Relaxed surfaces of Ti4N5 (P-1)

Miller indices refer to the conventional cell with roughly a = 6.6 Å, b = 6.6 Å, c = 5.1 Å, alpha = 105.0°, beta = 121.3°, gamma = 90.0°. A slab's termination, or an adsorbate's site, needn't be the most stable one. Unless it was free, the lattice is the bulk crystal's, which may come from another functional.

A (001) slab (30 N and 24 Ti atoms), relaxed in r2SCAN:
54
Lattice="6.5887 0 0 0.0222 6.6398 0 0 0 25.4634" pbc="T T F"
N 3.656 4.236 7.25
N 2.46 0.231 7.537
N 4.838 1.675 7.488
N 1.061 3.087 7.532
N 6.265 5.467 7.526
Ti 4.395 6.345 7.519
Ti 2.954 2.351 7.569
Ti 5.562 3.6 7.597
Ti 1.67 5.003 7.593
N 4.383 6.382 9.404
N 2.953 2.211 9.534
Ti 1.044 2.876 9.542
N 5.666 3.596 9.545
N 1.625 4.983 9.527
Ti 2.354 0.237 9.583
Ti 4.986 1.656 9.619
Ti 6.203 5.642 9.625
N 0.345 0.956 9.67
N 1.045 2.96 11.57
Ti 1.824 4.881 11.648
N 2.292 0.3 11.663
Ti 0.311 0.936 11.739
N 4.991 1.697 11.666
Ti 3.001 2.239 11.712
Ti 5.589 3.7 11.71
N 6.37 5.576 11.681
N 3.634 4.157 11.807
Ti 5.043 1.607 13.724
N 1.742 5.026 13.656
Ti 2.352 0.304 13.751
N 0.363 0.846 13.797
N 3.062 2.244 13.8
N 5.595 3.607 13.783
Ti 3.553 4.302 13.815
Ti 6.376 5.483 13.753
N 4.332 6.223 13.894
Ti 0.368 0.887 15.845
N 5.009 1.587 15.794
Ti 5.762 3.541 15.838
N 2.401 0.332 15.93
Ti 3 2.306 15.881
N 3.751 4.2 15.937
N 6.299 5.587 15.918
Ti 4.333 6.307 15.921
N 0.994 2.8 16.059
Ti 2.4 0.192 17.894
N 2.894 2.312 17.926
Ti 0.981 2.838 17.944
N 5.7 3.716 17.937
Ti 3.706 4.18 17.871
Ti 6.403 5.583 17.866
N 4.315 6.096 17.931
N 0.516 0.869 17.976
N 1.72 4.947 18.214

A (001) slab (30 N and 24 Ti atoms), relaxed in r2SCAN:
54
Lattice="6.5887 0 0 0.0222 6.6398 0 0 0 25.5211" pbc="T T F"
N 4.393 6.5 7.19
N 0.332 0.983 7.528
N 5.746 3.616 7.54
N 1.547 4.989 7.528
Ti 2.509 0.17 7.579
Ti 4.965 1.722 7.588
N 2.956 2.133 7.586
Ti 1.092 3.004 7.551
Ti 6.13 5.634 7.627
N 2.301 0.27 9.541
N 1.067 2.952 9.456
Ti 0.323 0.939 9.622
N 5.002 1.712 9.551
Ti 3.009 2.241 9.614
Ti 5.549 3.725 9.618
Ti 1.833 4.903 9.57
N 6.318 5.607 9.579
N 3.621 4.147 9.748
N 1.729 5.038 11.563
Ti 2.367 0.307 11.75
N 0.353 0.854 11.695
Ti 5.056 1.596 11.682
N 3.076 2.226 11.728
N 5.59 3.608 11.689
Ti 6.355 5.503 11.676
Ti 3.528 4.264 11.793
N 4.327 6.233 11.817
N 5.022 1.585 13.704
Ti 5.821 3.554 13.728
N 2.385 0.323 13.826
Ti 0.372 0.87 13.771
Ti 2.994 2.314 13.845
N 3.759 4.209 13.832
N 6.274 5.591 13.793
Ti 4.293 6.221 13.839
N 1.032 2.78 13.958
N 5.729 3.671 15.773
Ti 2.416 0.239 15.899
N 3.032 2.211 15.942
Ti 3.8 4.093 15.904
Ti 6.341 5.576 15.907
N 0.438 0.907 15.98
Ti 0.928 2.914 15.951
N 4.347 6.105 15.97
N 1.694 4.866 16.065
Ti 0.23 1.008 17.942
Ti 3.22 2.183 17.894
N 6.394 5.684 17.935
Ti 4.385 6.095 17.933
N 2.407 0.194 17.993
N 1.214 2.828 17.993
N 3.603 4.201 17.981
Ti 1.669 4.814 17.97
N 4.957 1.317 18.331

A (13-1) slab (50 N and 40 Ti atoms), relaxed in r2SCAN:
90
Lattice="5.954 0 0 -2.791 14.7596 0 0 0 23.3613" pbc="T T F"
N 2.253 5.144 7.242
N 2.192 13.882 7.197
N 5.116 2.278 7.508
Ti 0.791 3.594 7.519
N -0.672 5.147 7.516
N -0.749 7.978 7.514
N 2.375 7.956 7.543
Ti 3.882 9.729 7.487
N -0.766 11.163 7.479
N 2.461 11.153 7.549
Ti 3.837 0.62 7.575
N 2.327 2.346 7.569
Ti 3.709 3.713 7.648
Ti 0.862 6.611 7.6
Ti 3.79 6.623 7.65
Ti 0.863 12.465 7.579
Ti -2.182 12.736 7.628
N -0.509 13.962 7.562
N 0.709 3.597 9.406
N 3.832 9.615 9.406
N 3.703 0.758 9.533
N 0.792 6.659 9.538
Ti 2.297 8.153 9.533
N 0.834 12.457 9.536
Ti -0.622 14.124 9.526
Ti 5.302 2.058 9.575
Ti 2.211 2.32 9.63
N 3.825 3.669 9.593
N 3.875 6.695 9.59
Ti -0.632 8.191 9.581
Ti -0.598 11.013 9.632
Ti 2.345 11.049 9.597
N -2.057 12.564 9.558
N 0.858 0.834 9.724
Ti -0.617 5.107 9.661
N 0.872 9.603 9.666
Ti 3.749 3.762 11.617
N 2.26 8.032 11.55
Ti -2.088 12.566 11.623
N -0.55 14.033 11.594
Ti 0.805 0.738 11.738
Ti 3.768 0.672 11.691
N 2.342 2.187 11.702
N 5.209 2.151 11.683
N -0.705 5.213 11.684
Ti 0.913 6.505 11.68
Ti 3.759 6.799 11.681
N -0.578 8.092 11.678
Ti 0.922 9.542 11.744
N 2.329 11.117 11.659
N -0.538 11.153 11.679
Ti 0.903 12.632 11.67
N 2.411 5.273 11.811
N 2.43 14.031 11.767
N -2.141 12.47 13.638
Ti 5.269 2.292 13.729
N 3.8 3.701 13.696
Ti -0.666 8.197 13.701
Ti 2.46 10.984 13.731
N 0.774 0.74 13.803
N 3.837 0.847 13.826
Ti 2.326 2.255 13.764
Ti -0.651 5.114 13.781
Ti 2.374 5.151 13.828
N 0.796 6.609 13.771
N 3.879 6.645 13.823
N 0.847 9.635 13.768
Ti -0.631 11.246 13.787
N 0.968 12.547 13.828
Ti 2.502 13.94 13.835
N 0.839 3.69 13.956
N 3.962 9.707 13.956
Ti 0.9 0.568 15.733
Ti 0.881 6.681 15.712
Ti 0.962 9.592 15.713
Ti 3.808 0.839 15.782
N 2.21 2.151 15.812
N -0.534 5.326 15.848
N 2.296 5.349 15.818
Ti 3.809 6.693 15.762
N -0.611 8.157 15.845
Ti 3.88 9.71 15.842
N 2.345 10.958 15.792
Ti 0.834 12.684 15.786
N 2.389 14.102 15.8
N 5.437 2.141 15.882
Ti 0.789 3.575 15.874
N -0.445 11.026 15.853
N 2.418 8.16 16.12
N -0.312 14.182 16.165

A (20-1) slab (40 N and 32 Ti atoms), relaxed in r2SCAN:
72
Lattice="6.6399 0 0 2.7266 8.5475 0 0 0 27.2992" pbc="T T F"
N 3.508 5.114 7.395
Ti 3.376 3.283 7.799
N 8.19 7.419 7.752
N 3.505 1.246 8.031
Ti 8.328 5.549 8.117
N 1.581 3.335 8.218
Ti 6.41 7.741 8.392
N 6.343 5.539 8.511
Ti 1.671 1.33 8.842
N 4.417 7.819 8.926
Ti 4.435 5.657 9.001
Ti 6.503 3.607 9.17
N 6.359 1.485 9.311
N 4.458 3.596 9.437
Ti 9.026 7.911 9.394
Ti 4.42 1.593 9.829
N 2.477 5.938 9.802
N 7.038 8.103 10.147
N 2.299 1.535 10.61
N 6.876 3.705 10.977
Ti 4.994 8.022 10.987
N 4.902 5.985 11.215
Ti 6.958 1.681 11.443
N 3.011 8.153 11.462
Ti 4.92 3.999 11.6
Ti 2.92 6.1 11.721
N 4.94 1.801 11.782
N 3.016 4.059 12.23
Ti 7.771 8.259 12.243
Ti 3.038 1.916 12.516
N 7.684 6.234 12.564
Ti 7.631 4.179 12.736
N 5.768 8.393 12.799
N 1.096 2.166 13.134
Ti 5.664 6.356 13.118
N 5.641 4.328 13.422
N 3.681 6.328 13.877
Ti 3.658 4.3 14.181
N 8.226 8.49 14.165
N 3.554 2.262 14.501
Ti 8.331 6.476 14.563
N 1.638 4.422 14.735
Ti 3.558 0.192 14.783
Ti 1.552 2.397 15.056
N 6.306 6.597 15.069
N 1.656 0.307 15.517
Ti 6.403 4.556 15.578
Ti 4.402 6.656 15.699
N 6.312 2.503 15.837
Ti 6.278 0.427 15.857
N 4.42 4.671 16.084
Ti 4.328 2.633 16.313
N 2.446 6.95 16.323
N 4.297 0.573 16.689
N 2.285 2.553 17.152
Ti 2.176 0.515 17.47
N 6.846 4.718 17.497
Ti 6.936 2.744 17.905
N 4.864 7.059 17.862
N 0.237 0.623 17.988
Ti 2.819 7.049 18.129
Ti 4.887 4.999 18.299
N 4.906 2.836 18.373
Ti 4.925 0.778 18.457
N 2.979 5.117 18.788
Ti 2.913 2.914 18.908
N 7.742 7.321 19.081
Ti 7.634 5.106 19.182
N 3.091 0.862 19.268
N 1.132 3.237 19.548
Ti 5.947 7.372 19.501
N 5.815 5.541 19.904
